Relaxed structures from a DFT study of the MnP-type NiSi(010) / 4 atomic planes of hcp Ti(0001) / MnP-type NiSi(010) junction

They can include metastable forms and reference structures, such as a clean host or a free molecule. Learned potentials proposed many of the starting structures, and made any amorphous part.

The stack (28 Ni, 28 Si and 16 Ti atoms), relaxed in r2SCAN under constraints:
72
Lattice="5.1022 0 0 0 5.6705 0 0 0 45" pbc="T T F"
Si 0.957 1.31 6.5
Ni 2.626 2.844 6.5
Ni 0.075 3.519 6.5
Si 3.508 5.054 6.5
Ni 0.003 0.009 8.155
Ni 2.554 0.684 8.155
Si 4.224 2.218 8.155
Si 1.673 4.145 8.155
Si 0.957 1.31 9.811
Ni 2.626 2.844 9.811
Ni 0.075 3.519 9.811
Si 3.508 5.054 9.811
Ni 5.098 0.012 11.463
Ni 2.547 0.681 11.464
Si 4.224 2.208 11.455
Si 1.673 4.155 11.455
Si 0.963 1.297 13.133
Ni 2.623 2.846 13.09
Ni 0.072 3.518 13.09
Si 3.515 5.067 13.134
Si 4.207 2.211 14.747
Si 1.656 4.152 14.748
Ni 0.01 0.007 14.821
Ni 2.561 0.687 14.821
Si 1.026 1.443 16.348
Si 3.577 4.92 16.347
Ni 2.616 2.938 16.377
Ni 0.064 3.425 16.378
Ti 3.889 1.3 17.685
Ti 1.338 5.063 17.683
Ti 1.258 2.406 18.746
Ti 3.81 3.959 18.745
Ti 3.048 0.986 20.239
Ti 0.496 5.38 20.237
Ti 4.991 2.71 21.128
Ti 2.439 3.658 21.126
Ti 1.3 0.821 22.601
Ti 3.852 5.544 22.602
Ti 3.243 2.546 23.489
Ti 0.693 3.822 23.493
Ti 5.033 1.126 24.983
Ti 2.482 5.243 24.984
Ti 2.402 2.233 26.043
Ti 4.953 4.141 26.046
Ni 1.125 0.108 27.351
Ni 3.675 0.595 27.352
Si 0.164 2.09 27.381
Si 2.715 4.283 27.382
Ni 3.731 2.846 28.908
Ni 1.18 3.526 28.908
Si 2.084 1.322 28.982
Si 4.636 5.051 28.981
Ni 1.118 0.015 30.639
Ni 3.669 0.687 30.639
Si 0.227 2.236 30.596
Si 2.777 4.136 30.595
Si 2.068 1.325 32.274
Ni 3.745 2.852 32.266
Ni 1.195 3.521 32.266
Si 4.62 5.048 32.274
Ni 1.116 0.013 33.919
Ni 3.667 0.689 33.919
Si 0.234 2.223 33.919
Si 2.785 4.15 33.919
Si 2.069 1.314 35.574
Ni 3.739 2.849 35.574
Ni 1.187 3.524 35.574
Si 4.62 5.058 35.574
Ni 1.116 0.013 37.23
Ni 3.667 0.689 37.23
Si 0.234 2.223 37.23
Si 2.785 4.15 37.23

The stack (28 Ni, 28 Si and 16 Ti atoms), relaxed in r2SCAN under constraints:
72
Lattice="5.1022 0 0 0 5.6705 0 0 0 45" pbc="T T F"
Si 0.957 1.31 6.5
Ni 2.626 2.844 6.5
Ni 0.075 3.519 6.5
Si 3.508 5.054 6.5
Ni 0.003 0.009 8.155
Ni 2.554 0.684 8.155
Si 4.224 2.218 8.155
Si 1.673 4.145 8.155
Si 0.957 1.31 9.811
Ni 2.626 2.844 9.811
Ni 0.075 3.519 9.811
Si 3.508 5.054 9.811
Ni 5.099 0.011 11.462
Ni 2.548 0.681 11.462
Si 4.226 2.207 11.455
Si 1.674 4.156 11.454
Si 0.966 1.295 13.133
Ni 2.625 2.846 13.088
Ni 0.074 3.517 13.088
Si 3.518 5.069 13.134
Si 4.211 2.209 14.742
Si 1.66 4.155 14.742
Ni 0.012 0.01 14.824
Ni 2.563 0.683 14.823
Si 1.03 1.449 16.344
Si 3.579 4.913 16.343
Ni 2.626 2.93 16.362
Ni 0.075 3.434 16.362
Ti 3.907 1.282 17.678
Ti 1.358 5.081 17.683
Ti 1.237 2.443 18.724
Ti 3.79 3.917 18.724
Ti 2.822 0.826 20.162
Ti 0.27 5.539 20.167
Ti 4.776 2.536 21.13
Ti 2.226 3.829 21.122
Ti 1.387 0.823 22.569
Ti 3.935 5.549 22.57
Ti 3.13 2.699 23.499
Ti 0.581 3.682 23.497
Ti 4.924 1.166 24.953
Ti 2.374 5.22 24.955
Ti 2.277 2.244 25.985
Ti 4.828 4.142 25.982
Ni 3.669 0.133 27.327
Ni 1.117 0.581 27.326
Si 4.634 2.106 27.339
Si 2.083 4.279 27.34
Ni 1.073 2.852 28.886
Ni 3.624 3.533 28.886
Si 2.715 1.328 28.959
Si 0.164 5.057 28.96
Ni 3.688 0.022 30.618
Ni 1.137 0.694 30.618
Si 4.58 2.243 30.569
Si 2.028 4.142 30.57
Si 2.738 1.332 32.25
Ni 1.061 2.858 32.242
Ni 3.612 3.527 32.241
Si 0.187 5.053 32.25
Ni 3.692 0.02 33.893
Ni 1.141 0.695 33.893
Si 4.574 2.229 33.893
Si 2.022 4.156 33.893
Si 2.738 1.321 35.548
Ni 1.069 2.855 35.548
Ni 3.62 3.53 35.548
Si 0.187 5.065 35.548
Ni 3.692 0.02 37.204
Ni 1.141 0.695 37.204
Si 4.574 2.229 37.204
Si 2.022 4.156 37.204

The stack (28 Ni, 28 Si and 16 Ti atoms), relaxed in r2SCAN under constraints:
72
Lattice="5.1022 0 0 0 5.6705 0 0 0 45" pbc="T T F"
Si 0.957 1.31 6.5
Ni 2.626 2.844 6.5
Ni 0.075 3.519 6.5
Si 3.508 5.054 6.5
Ni 0.003 0.009 8.155
Ni 2.554 0.684 8.155
Si 4.224 2.218 8.155
Si 1.673 4.145 8.155
Si 0.957 1.31 9.811
Ni 2.626 2.844 9.811
Ni 0.075 3.519 9.811
Si 3.508 5.054 9.811
Ni 5.101 0.011 11.463
Ni 2.551 0.681 11.462
Si 4.225 2.209 11.457
Si 1.678 4.155 11.454
Si 0.969 1.302 13.123
Ni 2.627 2.848 13.098
Ni 0.08 3.519 13.083
Si 3.514 5.068 13.134
Si 4.202 2.218 14.743
Ni 0.021 0 14.784
Ni 2.563 0.681 14.835
Si 1.677 4.145 14.769
Si 0.98 1.471 16.302
Ni 2.646 2.924 16.406
Ni 0.073 3.445 16.36
Si 3.61 4.97 16.368
Ti 1.341 5.132 17.642
Ti 3.93 1.284 17.939
Ti 1.281 2.498 18.667
Ti 3.805 3.987 18.713
Ti 0.239 5.306 20.187
Ti 2.681 0.786 20.464
Ti 5.023 2.34 20.974
Ti 2.311 3.547 21.075
Ti 3.88 4.752 22.623
Ti 1.228 0.239 22.761
Ti 3.554 1.822 23.18
Ti 0.861 2.948 23.498
Ti 4.872 0.07 25.094
Ti 2.314 4.159 25.057
Ti 2.168 1.259 25.489
Ti 4.954 3.017 26.144
Ni 3.543 4.896 27.078
Si 1.14 5.037 27.256
Ni 2.215 2.889 27.447
Si 3.913 1.32 27.476
Si 0.594 2.213 28.851
Ni 2.273 0.616 28.963
Si 3.269 4.032 29.106
Ni 4.874 5.62 29.139
Si 1.376 4.989 30.647
Si 3.898 1.272 30.673
Ni 2.208 2.764 30.65
Ni 4.805 3.436 30.694
Ni 2.316 0.608 32.323
Si 0.646 2.132 32.321
Si 3.183 4.063 32.305
Ni 4.866 5.602 32.308
Si 3.911 1.233 33.965
Ni 2.242 2.767 33.965
Ni 4.793 3.443 33.965
Si 1.36 4.977 33.965
Ni 2.313 0.607 35.62
Si 0.644 2.142 35.62
Si 3.195 4.068 35.62
Ni 4.864 5.603 35.62
Si 3.911 1.233 37.276
Ni 2.242 2.767 37.276
Ni 4.793 3.443 37.276
Si 1.36 4.977 37.276

The stack (28 Ni, 28 Si and 16 Ti atoms), relaxed in r2SCAN under constraints:
72
Lattice="5.1022 0 0 0 5.6705 0 0 0 45" pbc="T T F"
Si 0.957 1.31 6.5
Ni 2.626 2.844 6.5
Ni 0.075 3.519 6.5
Si 3.508 5.054 6.5
Ni 0.003 0.009 8.155
Ni 2.554 0.684 8.155
Si 4.224 2.218 8.155
Si 1.673 4.145 8.155
Si 0.957 1.31 9.811
Ni 2.626 2.844 9.811
Ni 0.075 3.519 9.811
Si 3.508 5.054 9.811
Ni 5.096 0.011 11.462
Ni 2.545 0.681 11.462
Si 4.223 2.206 11.454
Si 1.672 4.157 11.453
Si 0.962 1.295 13.133
Ni 2.619 2.847 13.087
Ni 0.069 3.517 13.086
Si 3.513 5.069 13.135
Si 4.202 2.21 14.739
Si 1.651 4.154 14.741
Ni 0.006 0.008 14.823
Ni 2.557 0.686 14.824
Si 1.026 1.448 16.348
Si 3.578 4.919 16.348
Ni 2.609 2.944 16.371
Ni 0.056 3.42 16.37
Ti 3.884 1.3 17.667
Ti 1.33 5.065 17.657
Ti 1.217 2.426 18.759
Ti 3.769 3.95 18.758
Ti 3.048 1.015 20.216
Ti 0.495 5.367 20.203
Ti 4.975 2.657 21.165
Ti 2.421 3.729 21.159
Ti 1.41 0.884 22.585
Ti 3.964 5.482 22.59
Ti 3.337 2.526 23.534
Ti 0.788 3.845 23.547
Ti 0.066 1.115 24.99
Ti 2.617 5.261 24.992
Ti 2.502 2.241 26.083
Ti 5.057 4.147 26.093
Ni 1.229 0.122 27.38
Ni 3.778 0.598 27.379
Si 0.259 2.093 27.402
Si 2.809 4.293 27.402
Ni 3.83 2.856 28.926
Ni 1.279 3.534 28.927
Si 2.185 1.332 29.011
Si 4.736 5.058 29.009
Si 0.324 2.246 30.617
Si 2.875 4.143 30.616
Ni 1.217 0.024 30.664
Ni 3.769 0.694 30.663
Si 2.166 1.335 32.297
Ni 3.844 2.86 32.288
Ni 1.293 3.53 32.289
Si 4.717 5.055 32.297
Ni 1.213 0.022 33.94
Ni 3.764 0.697 33.94
Si 0.331 2.232 33.94
Si 2.882 4.158 33.94
Si 2.167 1.323 35.595
Ni 3.836 2.857 35.595
Ni 1.285 3.533 35.595
Si 4.718 5.067 35.595
Ni 1.213 0.022 37.251
Ni 3.764 0.697 37.251
Si 0.331 2.232 37.251
Si 2.882 4.158 37.251

One of the parted halves (14 Ni, 14 Si and 16 Ti atoms), relaxed in r2SCAN with the first 12 atoms held:
44
Lattice="5.1022 0 0 0 5.6705 0 0 0 45" pbc="T T F"
Si 0.957 1.31 6.5
Ni 2.626 2.844 6.5
Ni 0.075 3.519 6.5
Si 3.508 5.054 6.5
Ni 0.003 0.009 8.155
Ni 2.554 0.684 8.155
Si 4.224 2.218 8.155
Si 1.673 4.145 8.155
Si 0.957 1.31 9.811
Ni 2.626 2.844 9.811
Ni 0.075 3.519 9.811
Si 3.508 5.054 9.811
Ni 5.099 0.012 11.466
Ni 2.548 0.68 11.46
Si 4.227 2.208 11.456
Si 1.672 4.156 11.454
Si 0.971 1.288 13.141
Ni 2.625 2.846 13.079
Ni 0.073 3.514 13.099
Si 3.516 5.066 13.132
Si 4.206 2.21 14.743
Si 1.664 4.163 14.735
Ni 2.574 0.676 14.823
Ni 0.001 5.67 14.832
Si 1.044 1.43 16.32
Ni 2.599 2.96 16.372
Ni 0.083 3.433 16.356
Si 3.579 4.902 16.424
Ti 3.886 1.33 17.563
Ti 1.292 5.09 17.755
Ti 1.306 2.323 18.709
Ti 3.831 3.753 18.828
Ti 3.079 0.605 20.026
Ti 0.692 4.861 20.398
Ti 0.003 2.148 21.051
Ti 2.552 3.053 21.282
Ti 3.93 5.146 22.385
Ti 1.392 0.501 22.836
Ti 0.779 3.416 23.438
Ti 3.655 2.005 23.65
Ti 2.665 4.431 24.882
Ti 5 0.042 25.081
Ti 1.977 1.741 25.42
Ti 4.643 2.918 26.035

One of the parted halves (14 Ni, 14 Si and 16 Ti atoms, net moment 2.2 μB), relaxed in r2SCAN with the first 12 atoms held:
44
Lattice="5.1022 0 0 0 5.6705 0 0 0 45" pbc="T T F"
Si 0.957 1.31 6.5
Ni 2.626 2.844 6.5
Ni 0.075 3.519 6.5
Si 3.508 5.054 6.5
Ni 0.003 0.009 8.155
Ni 2.554 0.684 8.155
Si 4.224 2.218 8.155
Si 1.673 4.145 8.155
Si 0.957 1.31 9.811
Ni 2.626 2.844 9.811
Ni 0.075 3.519 9.811
Si 3.508 5.054 9.811
Ni 5.099 0.012 11.465
Ni 2.548 0.681 11.462
Si 4.226 2.208 11.455
Si 1.673 4.157 11.454
Si 0.966 1.294 13.136
Ni 2.624 2.847 13.084
Ni 0.072 3.517 13.094
Si 3.516 5.068 13.133
Si 4.208 2.214 14.749
Si 1.657 4.155 14.741
Ni 0.009 0.007 14.829
Ni 2.567 0.684 14.82
Si 1.038 1.434 16.343
Ni 2.609 2.948 16.371
Ni 0.072 3.424 16.381
Si 3.581 4.907 16.359
Ti 3.878 1.302 17.628
Ti 1.354 5.067 17.712
Ti 1.245 2.365 18.738
Ti 3.779 3.895 18.787
Ti 3.062 0.912 20.169
Ti 0.568 5.252 20.295
Ti 5.023 2.488 21.114
Ti 2.447 3.517 21.194
Ti 3.959 5.352 22.492
Ti 1.412 0.796 22.78
Ti 3.458 2.398 23.589
Ti 0.781 3.686 23.559
Ti 4.968 0.637 25.03
Ti 2.561 4.866 24.98
Ti 2.064 2.087 25.703
Ti 4.726 3.541 26.017

One of the parted halves (14 Ni and 14 Si atoms), relaxed in r2SCAN with the first 12 atoms held:
28
Lattice="5.1022 0 0 0 5.6705 0 0 0 45" pbc="T T F"
Ni 1.213 0.022 33.94
Ni 3.764 0.697 33.94
Si 0.331 2.232 33.94
Si 2.882 4.158 33.94
Si 2.167 1.323 35.595
Ni 3.836 2.857 35.595
Ni 1.285 3.533 35.595
Si 4.718 5.067 35.595
Ni 1.213 0.022 37.251
Ni 3.764 0.697 37.251
Si 0.331 2.232 37.251
Si 2.882 4.158 37.251
Si 0.35 2.134 27.406
Si 2.902 4.262 27.406
Ni 1.193 0.034 27.504
Ni 3.745 0.691 27.505
Si 2.185 1.335 28.997
Ni 3.838 2.872 28.982
Ni 1.287 3.523 28.984
Si 4.737 5.06 28.997
Si 0.336 2.229 30.626
Si 2.886 4.164 30.625
Ni 1.215 0.023 30.672
Ni 3.768 0.699 30.671
Si 2.167 1.335 32.3
Ni 3.846 2.861 32.285
Ni 1.296 3.53 32.286
Si 4.719 5.056 32.299
